Relaxed structures from a DFT study of these cases:
- a Zn vacancy with added 2 H near the interface of amorphous Al2O3 on amorphous InGaZn4O7
- a Zn vacancy near the interface of amorphous Al2O3 on amorphous InGaZn4O7

They can include metastable forms and reference structures, such as a clean host or a free molecule. Learned potentials proposed many of the starting structures, and made any amorphous part.

A periodic cell (Al52Ga11H2In11O155Zn43), relaxed in r2SCAN:
274
Lattice="11 0 0 0 11 0 0 0 25.5228" pbc="T T T"
O 2.175 0.321 0.02
Al 3.616 1.353 0.072
Zn 3.571 4.396 0.052
Zn 0.547 1.323 0.184
O 5.519 3.881 0.173
O 8.562 7.757 0.166
Al 10.673 4.579 0.359
Zn 2.244 6.968 0.385
Zn 5.083 8.633 0.391
Ga 6.641 0.5 0.519
Zn 10.513 7.915 0.466
O 6.994 9.73 0.581
In 7.561 5.819 0.67
O 3.203 8.839 0.798
Zn 8.636 2.285 1.426
O 3.01 5.606 1.443
O 6.011 7.202 1.429
O 3.988 1.858 1.727
O 10.443 1.551 1.826
O 6.893 1.357 2.129
O 7.785 3.964 2.066
O 10.864 4.465 2.148
O 0.883 7.598 2.092
In 7.758 8.454 2.116
In 5.731 3.186 2.278
Zn 4.479 6.508 2.397
Zn 1.366 5.699 2.58
O 8.664 6.587 2.551
Zn 2.386 8.871 2.653
Zn 10.788 10.885 2.767
O 9.578 9.382 2.87
Ga 3.098 0.937 3.085
O 1.725 10.666 3.054
Zn 0.365 2.75 3.159
O 4.917 4.867 3.331
Zn 10.497 7.712 3.55
In 8.984 4.807 3.624
O 3.848 7.91 3.634
O 6.989 9.615 3.641
O 2.195 2.422 3.808
Zn 6.362 0.624 3.871
O 4.454 10.978 3.86
O 5.536 2.499 4.42
O 2.033 5.45 4.416
Zn 5.313 8.961 4.459
Ga 8.707 10.051 4.539
O 10.234 3.324 4.703
In 3.483 3.82 4.67
O 10.348 0.169 4.762
Zn 5.79 5.75 4.838
O 0.985 8.375 4.822
O 10.036 6.243 4.969
Zn 2.647 7.287 5.081
Zn 1.09 10.323 5.205
O 7.619 5.011 5.282
O 7.75 0.444 5.378
O 6.413 7.378 5.575
O 9.027 8.582 5.573
Zn 4.427 0.539 5.741
In 0.453 4.799 5.685
Zn 9.492 1.598 5.896
Ga 8.198 6.867 5.885
O 4.715 4.635 6.101
O 2.549 0.25 6.168
In 6.532 3.255 6.197
O 5.198 9.773 6.233
O 1.906 3.553 6.607
In 10.793 7.962 6.577
O 3.343 7.762 6.807
Zn 1.581 1.63 6.995
Zn 6.805 10.725 6.964
O 5.548 1.442 7.107
O 8.282 2.506 7.183
O 0.775 6.178 7.303
Zn 5.461 8.153 7.261
O 0.845 9.525 7.386
Zn 2.905 9.611 7.375
O 10.765 1.484 7.569
O 8.981 7.008 7.626
Zn 4.696 5.086 7.97
Zn 2.491 6.831 8.228
O 6.282 4.026 8.268
Ga 2.023 3.831 8.463
O 5.508 6.752 8.542
O 6.965 9.513 8.472
Zn 4.286 1.157 8.569
Zn 9.764 2.874 8.551
Zn 0.073 10.822 8.559
Zn 10.4 5.825 8.678
Zn 6.979 2.281 8.763
O 2.631 2.124 8.851
O 3.957 10.258 8.911
Zn 7.174 5.586 9.048
O 3.13 5.112 9.128
O 8.896 4.635 9.204
O 0.414 3.994 9.318
In 8.552 8.319 9.391
O 9.615 10.122 9.715
O 2.394 7.719 9.886
O 5.695 1.364 9.965
O 10.441 7.188 10.04
Zn 5.793 10.158 9.997
O 8.573 2.027 10.063
H 9.168 4.859 10.143
O 1.294 10.981 10.122
O 7.454 6.946 10.444
Zn 5.525 7.305 10.41
In 2.923 9.593 10.674
Ga 8.626 0.313 10.798
In 2.178 1.709 10.936
Ga 0.99 7.281 10.976
Zn 3.428 5.128 11.211
Zn 0.423 4.326 11.288
O 4.813 8.863 11.3
Zn 10.971 10.165 11.321
O 7.203 10.377 11.335
Ga 5.346 2.425 11.411
Ga 8.296 3.306 11.409
O 6.566 3.841 11.373
O 3.675 3.192 11.506
O 9.548 4.596 11.669
O 3.423 0.299 11.864
O 4.907 6.121 11.945
O 1.606 5.772 11.979
O 1.118 8.818 11.995
O 9.87 0.464 12.14
O 0.764 2.63 12.162
H 8.98 7.788 12.613
Zn 6.53 5.379 12.697
O 9.235 8.707 12.809
O 8.363 2.388 13.026
Zn 4.695 7.795 13.005
Zn 7.495 9.61 13.037
O 5.573 1.59 13.149
Ga 10.205 2.005 13.178
Al 4.063 0.523 13.461
Zn 9.651 5.342 13.522
O 7.982 6.225 13.637
Zn -0.001 8.636 13.634
O 2.927 7.534 13.832
Al 1.896 6.079 13.959
Zn 1.581 2.689 14.126
Zn 4.274 3.304 14.066
O 0.109 6.71 14.108
O 6.291 8.317 14.142
Ga 6.976 2.38 14.223
O 2.68 4.453 14.173
O 10.435 3.754 14.295
O 6.147 4.085 14.311
O 3.187 1.678 14.353
O 4.171 9.97 14.369
O 0.196 1.266 14.467
O 7.12 10.661 14.648
O 1.196 9.631 14.825
Al 2.805 8.89 14.941
Al 7.556 7.287 14.979
Al 5.716 9.759 15.309
Al 0.327 10.992 15.581
O 7.722 1.874 15.834
O 1.655 5.997 15.864
O 9.059 7.79 15.853
Al 8.07 0.168 16.017
Al 10.677 3.79 16.032
Al 5.835 4.788 16.047
O 4.275 5.729 15.989
Al 0.02 6.749 15.959
O 9.663 10.414 15.961
Al 2.844 4.518 16.097
O 1.425 3.275 16.209
O 4.58 3.275 16.159
O 6.773 6.386 16.25
O 10.019 5.411 16.538
O 5.268 0.157 16.592
O 3.143 8.379 16.585
O 6.342 8.906 16.732
O 7.333 4.164 16.988
Al 9.702 8.964 16.988
O 0.865 0.532 17.083
Al 4.801 1.806 17.111
O 0.299 8.187 17.052
O 9.811 2.877 17.211
Al 3.526 6.511 17.44
Al 1.575 2.017 17.489
Al 7.921 2.557 17.547
Al 8.495 5.376 17.523
Al 6.401 7.462 17.818
Al 1.88 8.634 17.835
O 7.696 10.991 17.76
O 3.241 1.555 17.931
O 2.983 4.768 17.886
Al 6.036 10.252 18.016
O 6.131 2.333 18.226
O 5.023 6.525 18.45
O 7.77 6.614 18.579
O 2.418 7.203 18.646
O 9.455 9.427 18.682
O 2.192 10.029 18.833
O 1.063 2.957 18.891
O 8.771 1.904 19.088
Al 10.179 3.082 19.078
O 9.14 4.574 19.076
O 5.931 8.814 19.099
Al 3.285 0.354 19.24
O 5.043 0.138 19.349
Al 8.909 0.141 19.252
Al 2.463 4.187 19.442
Al 5.707 3.108 19.732
O 3.903 3.136 20.084
O 6.442 4.693 20.074
O 1.124 5.289 20.086
Al 5.182 5.933 20.111
O 0.71 8.405 20.146
Al 9.983 8.496 20.072
Al 8.176 5.618 20.156
O 10.647 0.248 20.268
Al 2.015 6.959 20.354
Al 1.157 10.141 20.422
O 9.333 6.98 20.478
Al 5.007 8.652 20.599
O 7.718 10.817 20.567
O 3.554 5.602 20.654
O 2.411 0.433 20.788
Al 6.066 0.361 20.885
O 10.526 3.028 20.929
O 3.279 8.35 21.002
O 5.849 2.083 21.16
O 5.834 7.168 21.212
Al 0.567 4.348 21.436
O 9.493 9.185 21.647
Al 10.722 1.431 21.669
O 5.27 9.994 21.684
Al 4.185 2.656 21.847
O 8.358 5.543 22.035
O 2.192 3.74 22.064
O 1.813 6.64 22.16
Al 9.012 7.293 22.201
Al 8.383 10.487 22.231
O 0.933 10.061 22.362
O 9.212 1.133 22.522
Al 3.272 5.346 22.527
Al 2.326 0.318 22.585
O 3.924 1.16 22.777
O 4.695 4.094 22.822
Al 2.949 8.078 22.773
O 6.816 0.331 23.004
O 1.039 1.611 22.952
O 10.779 4.803 22.972
O 7.617 7.937 23.017
Al 5.956 7.225 23.103
O 4.19 6.839 23.183
Al 8.946 4.576 23.349
O 10.421 7.494 23.286
O 7.54 3.379 23.403
Al 10.601 9.311 23.387
Al 5.049 10.573 23.406
O 3.235 9.854 23.509
Al 7.884 1.661 23.56
Al 0.801 6.357 23.677
Al 1.634 3.263 23.796
O 8.95 9.954 23.898
Al 6.028 4.216 24.002
O 2.264 5.089 24.103
O 5.738 8.873 24.104
O 6.519 5.881 24.219
O 1.917 7.87 24.249
Al 7.691 8.891 24.562
O 3.007 2.738 24.79
Al 2.111 9.575 25.038
O 5.041 0.422 25.095
O 0.378 3.159 25.116
O 9.066 4.732 25.131
O 0.285 9.555 25.099
O 8.015 1.472 25.284
O 0.329 6.147 25.444

A periodic cell (Al52Ga11H2In11O155Zn43, charge +2), relaxed in r2SCAN:
274
Lattice="11 0 0 0 11 0 0 0 25.5228" pbc="T T T"
Zn 3.578 4.39 0.039
O 2.183 0.311 0.077
Al 3.618 1.348 0.085
Zn 0.55 1.315 0.194
O 5.524 3.879 0.175
O 8.565 7.756 0.193
Al 10.686 4.573 0.36
Zn 2.279 6.952 0.37
Zn 10.531 7.903 0.399
Zn 5.103 8.639 0.401
Ga 6.65 0.504 0.51
In 7.559 5.815 0.648
O 7 9.73 0.613
O 3.225 8.831 0.81
Zn 8.64 2.299 1.427
O 3.021 5.592 1.452
O 6.041 7.196 1.471
O 3.985 1.85 1.748
O 10.441 1.54 1.856
O 6.898 1.356 2.133
O 7.77 3.987 2.068
O 0.903 7.593 2.084
In 7.778 8.456 2.134
O 10.864 4.463 2.16
In 5.718 3.174 2.27
Zn 4.494 6.482 2.395
Zn 1.377 5.694 2.575
O 8.75 6.623 2.616
Zn 2.398 8.855 2.644
Zn 10.77 10.88 2.797
O 9.58 9.358 2.988
Ga 3.094 0.92 3.09
O 1.719 10.643 3.1
Zn 0.365 2.761 3.163
O 4.89 4.83 3.356
Zn 10.502 7.636 3.487
In 8.966 4.805 3.631
O 3.85 7.874 3.655
O 7.011 9.585 3.714
Zn 6.379 0.575 3.842
O 2.182 2.394 3.843
O 4.457 10.935 3.856
O 5.527 2.426 4.422
O 1.97 5.458 4.451
Zn 5.31 8.92 4.459
Ga 8.736 9.981 4.638
O 10.213 3.337 4.715
In 3.422 3.839 4.683
O 10.356 0.14 4.817
Zn 5.762 5.731 4.848
O 0.988 8.337 4.819
O 9.97 6.293 5.076
Zn 2.665 7.273 5.106
Zn 1.133 10.299 5.18
O 7.583 4.982 5.278
O 7.76 0.418 5.407
O 6.383 7.354 5.608
Zn 4.436 0.538 5.714
In 0.395 4.807 5.743
Zn 9.489 1.573 5.876
Ga 8.167 6.833 5.936
O 8.958 8.627 5.879
O 4.691 4.609 6.112
O 2.568 0.236 6.177
In 6.499 3.211 6.151
O 5.162 9.73 6.243
O 1.893 3.594 6.621
In 10.826 7.925 6.556
O 3.365 7.706 6.874
Zn 1.629 1.663 6.956
Zn 6.774 10.687 6.958
O 5.551 1.384 7.115
O 8.261 2.458 7.132
Zn 5.458 8.125 7.306
O 0.626 6.155 7.423
O 0.875 9.485 7.379
Zn 2.915 9.597 7.386
O 10.781 1.535 7.492
O 8.682 6.782 7.767
Zn 4.697 5.047 7.992
O 6.275 3.951 8.214
Zn 2.366 6.814 8.254
Zn 0.088 10.86 8.438
Zn 9.761 2.847 8.531
Ga 2.023 3.838 8.482
O 6.872 9.423 8.455
Zn 4.295 1.123 8.595
O 5.661 6.671 8.569
Zn 6.996 2.216 8.739
Zn 7.338 5.532 8.739
O 2.662 2.133 8.815
Zn 10.26 5.7 8.923
O 3.988 10.218 8.914
O 3.136 5.134 9.126
O 8.81 4.426 9.305
In 8.564 8.393 9.291
O 0.424 3.978 9.358
O 9.585 10.208 9.586
O 2.341 7.707 9.908
O 1.328 0.012 9.998
O 5.738 1.3 9.981
O 8.573 1.973 10.027
O 10.394 7.298 10.002
Zn 5.806 10.127 10.066
Zn 5.466 7.178 10.412
O 7.518 6.985 10.488
In 2.925 9.576 10.661
Ga 8.608 0.332 10.835
In 2.191 1.706 10.913
Ga 0.918 7.338 11.013
Ga 8.374 3.581 11.07
Zn 10.965 10.158 11.063
Zn 3.393 5.102 11.232
O 4.829 8.798 11.247
O 6.573 3.872 11.324
Zn 0.4 4.33 11.33
H 8.075 6.784 11.259
O 7.334 10.154 11.298
Ga 5.392 2.439 11.392
O 3.693 3.174 11.435
O 9.595 4.756 11.74
O 3.419 0.271 11.841
O 1.568 5.818 11.981
O 4.875 6.11 11.963
O 1.129 8.925 11.954
O 0.745 2.601 12.131
O 9.901 0.348 12.151
O 8.389 2.473 12.832
Zn 6.41 5.245 12.776
Zn 4.709 7.818 13.017
O 5.595 1.57 13.107
Ga 10.169 1.98 13.116
O 9.432 8.569 13.066
Zn 7.756 9.475 13.064
Al 4.08 0.514 13.434
H 10.222 7.412 13.535
Zn 0.017 9.397 13.546
Zn 9.48 5.172 13.612
O 7.879 6.129 13.669
O 2.893 7.57 13.792
Al 1.863 6.104 13.87
O 10.902 6.763 14.018
Ga 7.062 2.355 14.111
Zn 1.558 2.682 14.101
Zn 4.268 3.266 14.148
O 2.68 4.467 14.117
O 6.321 8.313 14.109
O 3.172 1.665 14.312
O 10.453 3.709 14.303
O 6.134 4.019 14.33
O 4.211 9.958 14.342
O 0.163 1.223 14.42
O 7.198 10.647 14.586
Al 2.834 8.899 14.944
O 1.293 9.779 14.9
Al 7.538 7.271 14.974
Al 5.783 9.766 15.255
Al 0.336 0.082 15.676
O 1.489 5.995 15.682
O 7.779 1.891 15.764
Al 10.877 6.817 15.888
O 9.048 7.758 15.882
Al 8.098 0.182 15.983
Al 10.692 3.82 16.04
Al 2.755 4.61 16.039
O 4.228 5.743 15.97
O 9.692 10.414 15.969
Al 5.817 4.777 16.067
O 1.433 3.294 16.185
O 4.585 3.289 16.19
O 6.695 6.397 16.227
O 5.312 0.167 16.545
O 9.991 5.417 16.509
O 3.137 8.333 16.577
O 6.394 8.916 16.699
O 7.341 4.174 16.988
O 0.287 8.2 17.018
Al 9.683 8.97 17.004
Al 4.828 1.802 17.105
O 0.783 0.664 17.182
O 9.817 2.915 17.216
Al 1.617 2.102 17.521
Al 7.936 2.548 17.517
Al 3.572 6.55 17.46
Al 8.529 5.342 17.561
O 7.718 0.021 17.731
O 2.908 4.838 17.838
Al 6.423 7.462 17.802
Al 1.859 8.612 17.823
O 3.258 1.548 17.906
Al 6.062 10.254 17.982
O 6.157 2.33 18.212
O 5.057 6.496 18.446
O 7.792 6.614 18.554
O 2.444 7.22 18.66
O 9.447 9.437 18.689
O 2.166 10.041 18.775
O 1.089 3.029 18.905
O 8.782 1.919 19.077
Al 10.192 3.09 19.091
O 9.171 4.588 19.104
O 5.925 8.809 19.064
Al 3.29 0.335 19.206
O 5.052 0.131 19.311
Al 8.922 0.16 19.252
Al 2.485 4.257 19.448
Al 5.735 3.118 19.717
O 3.927 3.179 20.044
O 6.471 4.701 20.079
O 1.128 5.329 20.102
Al 5.205 5.935 20.123
O 0.708 8.417 20.126
Al 9.977 8.514 20.083
Al 8.186 5.627 20.171
O 10.649 0.258 20.264
Al 2.013 6.99 20.366
Al 1.154 10.154 20.402
O 9.313 7.005 20.487
O 3.563 5.616 20.64
Al 5.019 8.661 20.587
O 7.725 10.826 20.562
O 2.428 0.422 20.757
Al 6.067 0.366 20.852
O 10.539 3.027 20.933
O 3.286 8.368 20.998
O 5.847 2.084 21.137
O 5.85 7.182 21.208
Al 0.582 4.347 21.431
Al 10.729 1.431 21.674
O 9.505 9.199 21.664
O 5.285 10.004 21.672
Al 4.183 2.671 21.82
O 8.38 5.543 22.048
O 2.215 3.742 22.054
O 1.831 6.658 22.168
Al 9.021 7.293 22.217
Al 8.379 10.496 22.237
O 0.947 10.065 22.345
O 9.221 1.135 22.529
Al 3.287 5.356 22.524
Al 2.342 0.319 22.561
O 3.933 1.17 22.754
O 4.707 4.103 22.808
Al 2.961 8.095 22.775
O 1.057 1.611 22.944
O 6.824 0.339 23.018
O 10.805 4.796 22.978
O 7.629 7.931 23.037
Al 5.965 7.235 23.106
O 4.202 6.852 23.176
O 10.434 7.5 23.301
O 7.552 3.382 23.409
Al 8.969 4.566 23.351
Al 10.607 9.327 23.373
Al 5.06 10.595 23.397
O 3.244 9.87 23.514
Al 7.895 1.666 23.567
Al 0.818 6.356 23.675
Al 1.643 3.255 23.791
O 8.952 9.959 23.91
Al 6.034 4.215 23.995
O 2.283 5.088 24.102
O 5.754 8.884 24.115
O 6.511 5.883 24.229
O 1.935 7.875 24.26
Al 7.697 8.896 24.572
O 3.012 2.727 24.793
Al 2.126 9.578 25.046
O 5.048 0.431 25.099
O 0.388 3.148 25.124
O 9.079 4.734 25.137
O 0.296 9.565 25.091
O 8.029 1.479 25.294
O 0.351 6.138 25.446

A periodic cell (Al52Ga11H2In11O155Zn43, charge +3, net moment 1 μB), relaxed in r2SCAN:
274
Lattice="11 0 0 0 11 0 0 0 25.5228" pbc="T T T"
Zn 3.576 4.39 0.034
O 2.181 0.31 0.092
Al 3.614 1.348 0.088
Zn 0.545 1.309 0.204
O 5.526 3.887 0.172
O 8.56 7.751 0.197
Al 10.69 4.568 0.368
Zn 2.275 6.955 0.388
Zn 10.528 7.898 0.391
Zn 5.102 8.639 0.418
Ga 6.646 0.505 0.516
In 7.553 5.81 0.642
O 6.999 9.733 0.63
O 3.225 8.831 0.82
Zn 8.639 2.312 1.425
O 3.026 5.584 1.456
O 6.049 7.187 1.477
O 3.98 1.862 1.749
O 10.433 1.545 1.864
O 6.884 1.373 2.141
O 7.76 3.992 2.078
O 0.914 7.587 2.075
In 7.784 8.449 2.14
O 10.865 4.465 2.167
In 5.703 3.176 2.254
Zn 4.501 6.468 2.392
Zn 1.384 5.688 2.58
O 8.776 6.629 2.627
Zn 2.397 8.852 2.655
Zn 10.767 10.885 2.804
O 9.583 9.36 3
Ga 3.091 0.922 3.087
O 1.718 10.646 3.102
Zn 0.371 2.765 3.164
O 4.911 4.817 3.364
Zn 10.508 7.632 3.467
In 8.972 4.809 3.631
O 3.859 7.858 3.654
O 7.018 9.559 3.728
Zn 6.395 0.535 3.812
O 2.181 2.395 3.85
O 4.466 10.914 3.819
Zn 5.29 8.938 4.447
O 5.418 2.386 4.505
O 1.978 5.459 4.455
O 10.221 3.355 4.72
In 3.434 3.838 4.691
Ga 8.748 9.977 4.65
O 10.363 0.141 4.827
Zn 5.768 5.759 4.846
O 1.018 8.342 4.787
O 9.972 6.311 5.095
Zn 2.682 7.263 5.108
Zn 1.165 10.319 5.17
O 7.582 4.992 5.275
O 7.752 0.421 5.386
O 6.393 7.373 5.628
Zn 4.496 0.644 5.651
Zn 9.491 1.602 5.842
In 0.399 4.829 5.753
Ga 8.179 6.842 5.947
O 8.966 8.643 5.921
O 2.623 0.3 6.136
O 4.703 4.64 6.115
In 6.497 3.238 6.156
O 5.12 9.766 6.23
In 10.861 7.952 6.522
O 1.912 3.64 6.63
Zn 1.657 1.709 6.903
O 3.387 7.709 6.879
Zn 6.769 10.691 6.937
O 8.259 2.472 7.106
O 5.578 1.39 7.157
Zn 5.456 8.139 7.296
O 0.934 9.519 7.311
Zn 2.994 9.648 7.313
O 10.805 1.6 7.447
O 0.623 6.194 7.442
O 8.663 6.762 7.785
Zn 4.683 5.065 7.988
O 6.259 3.946 8.239
Zn 2.369 6.851 8.266
Zn 0.121 10.91 8.321
O 6.838 9.411 8.419
Zn 9.748 2.878 8.489
Ga 2.022 3.859 8.493
Zn 4.283 1.124 8.6
O 5.662 6.678 8.568
Zn 6.977 2.185 8.717
O 2.665 2.156 8.816
Zn 7.319 5.523 8.752
Zn 10.25 5.735 8.941
O 4.004 10.218 8.904
O 3.134 5.157 9.139
In 8.519 8.388 9.24
O 8.799 4.43 9.3
O 0.416 4.002 9.359
O 9.572 10.21 9.433
O 1.354 0.003 9.911
O 2.322 7.72 9.938
O 5.738 1.266 10.005
O 8.58 1.955 9.986
O 10.368 7.322 10.076
Zn 5.82 10.134 10.053
Zn 5.462 7.181 10.414
O 7.511 6.967 10.47
In 2.94 9.584 10.636
Ga 8.667 0.311 10.771
Zn 10.974 10.001 10.79
In 2.167 1.689 10.892
Ga 8.369 3.548 11.04
Ga 0.925 7.325 11.057
Zn 3.418 5.08 11.223
H 8.066 6.743 11.235
O 4.846 8.815 11.249
O 7.434 10.079 11.238
O 6.579 3.84 11.339
Zn 0.405 4.32 11.324
Ga 5.384 2.419 11.401
O 3.683 3.149 11.437
O 9.599 4.659 11.774
O 3.338 0.244 11.878
O 10.032 0.291 12.018
O 1.582 5.8 11.987
O 4.884 6.104 11.968
O 1.038 8.946 11.971
O 0.753 2.591 12.151
O 8.369 2.319 12.798
Zn 6.423 5.229 12.776
Zn 4.708 7.826 13.004
O 5.555 1.542 13.116
Ga 10.164 1.955 13.089
Zn 7.623 9.56 13.063
O 9.437 8.85 13.363
Zn 0.074 9.961 13.401
Al 4.034 0.499 13.455
Zn 9.472 5.132 13.626
O 7.901 6.164 13.62
H 10.425 7.448 13.557
O 2.914 7.559 13.796
Al 1.887 6.098 13.856
O 10.941 6.726 13.999
Ga 7.058 2.288 14.111
Zn 1.541 2.657 14.085
O 2.688 4.458 14.124
O 6.325 8.346 14.098
Zn 4.273 3.239 14.165
O 0.142 0.984 14.292
O 3.14 1.654 14.343
O 10.419 3.602 14.322
O 6.165 3.985 14.323
O 4.193 9.949 14.368
O 7.151 10.704 14.606
Al 7.517 7.259 14.944
Al 2.816 8.88 14.962
O 1.286 9.739 14.967
Al 5.759 9.784 15.289
Al 0.325 0.036 15.737
O 1.498 5.996 15.673
O 7.79 1.897 15.784
O 9.053 7.767 15.799
Al 10.894 6.826 15.87
Al 8.079 0.184 16.017
Al 10.674 3.801 16.047
Al 2.701 4.606 16.025
O 4.226 5.684 16.019
O 9.663 10.408 16.014
Al 5.848 4.721 16.065
O 1.414 3.276 16.169
O 4.624 3.258 16.187
O 6.611 6.403 16.169
O 10.003 5.421 16.478
O 5.295 0.148 16.578
O 3.134 8.283 16.591
O 6.432 8.92 16.701
O 7.362 4.192 17
O 0.258 8.174 17.041
Al 9.65 8.944 17.01
Al 4.832 1.79 17.131
O 0.728 0.717 17.2
O 9.794 2.957 17.251
Al 1.622 2.107 17.535
Al 7.931 2.543 17.537
Al 3.558 6.559 17.483
Al 8.6 5.294 17.596
O 7.697 0.042 17.76
O 2.885 4.836 17.821
Al 6.415 7.451 17.789
Al 1.839 8.595 17.839
O 3.255 1.541 17.915
Al 6.062 10.249 18.012
O 6.162 2.341 18.224
O 5.057 6.476 18.444
O 7.82 6.612 18.481
O 2.429 7.207 18.678
O 9.421 9.434 18.689
O 2.156 10.034 18.768
O 1.1 3.052 18.907
O 8.78 1.924 19.097
Al 10.197 3.082 19.116
O 5.901 8.789 19.058
Al 3.286 0.32 19.212
O 9.2 4.599 19.152
O 5.051 0.129 19.332
Al 8.915 0.163 19.266
Al 2.498 4.267 19.474
Al 5.746 3.121 19.733
O 3.939 3.187 20.041
O 6.483 4.713 20.08
O 1.124 5.329 20.116
Al 5.202 5.934 20.131
O 0.69 8.412 20.125
Al 9.958 8.529 20.091
Al 8.177 5.627 20.191
O 10.64 0.249 20.266
Al 1.997 6.993 20.383
Al 1.148 10.148 20.405
O 9.243 7.042 20.48
O 3.558 5.611 20.636
Al 5.008 8.659 20.596
O 7.719 10.818 20.573
O 2.419 0.417 20.756
Al 6.065 0.369 20.885
O 10.556 3.008 20.942
O 3.275 8.368 21.003
O 5.85 2.09 21.15
O 5.847 7.18 21.21
Al 0.588 4.336 21.442
Al 10.731 1.412 21.689
O 9.51 9.205 21.681
O 5.282 9.994 21.685
Al 4.176 2.674 21.826
O 2.226 3.733 22.052
O 8.4 5.542 22.057
O 1.829 6.655 22.177
Al 9.013 7.298 22.228
O 0.944 10.065 22.345
Al 8.374 10.492 22.25
O 9.219 1.13 22.538
Al 3.288 5.356 22.532
Al 2.342 0.314 22.562
O 3.933 1.164 22.749
O 4.71 4.108 22.805
Al 2.957 8.096 22.786
O 6.816 0.341 23.018
O 1.06 1.605 22.952
O 10.813 4.78 22.988
O 7.622 7.94 23.04
Al 5.961 7.239 23.114
O 4.2 6.853 23.177
O 10.433 7.495 23.303
O 7.555 3.382 23.41
Al 8.978 4.558 23.361
Al 10.604 9.327 23.378
Al 5.054 10.59 23.409
O 3.239 9.869 23.523
Al 7.892 1.665 23.572
Al 0.819 6.352 23.684
Al 1.642 3.249 23.796
O 8.947 9.958 23.924
Al 6.036 4.216 23.991
O 2.283 5.082 24.102
O 5.751 8.884 24.131
O 6.514 5.884 24.224
O 1.934 7.872 24.27
Al 7.691 8.897 24.583
O 3.02 2.724 24.786
O 5.045 0.431 25.106
O 0.394 3.143 25.135
O 9.08 4.724 25.147
O 0.294 9.564 25.093
Al 2.124 9.578 25.058
O 8.02 1.482 25.301
O 0.35 6.132 25.45
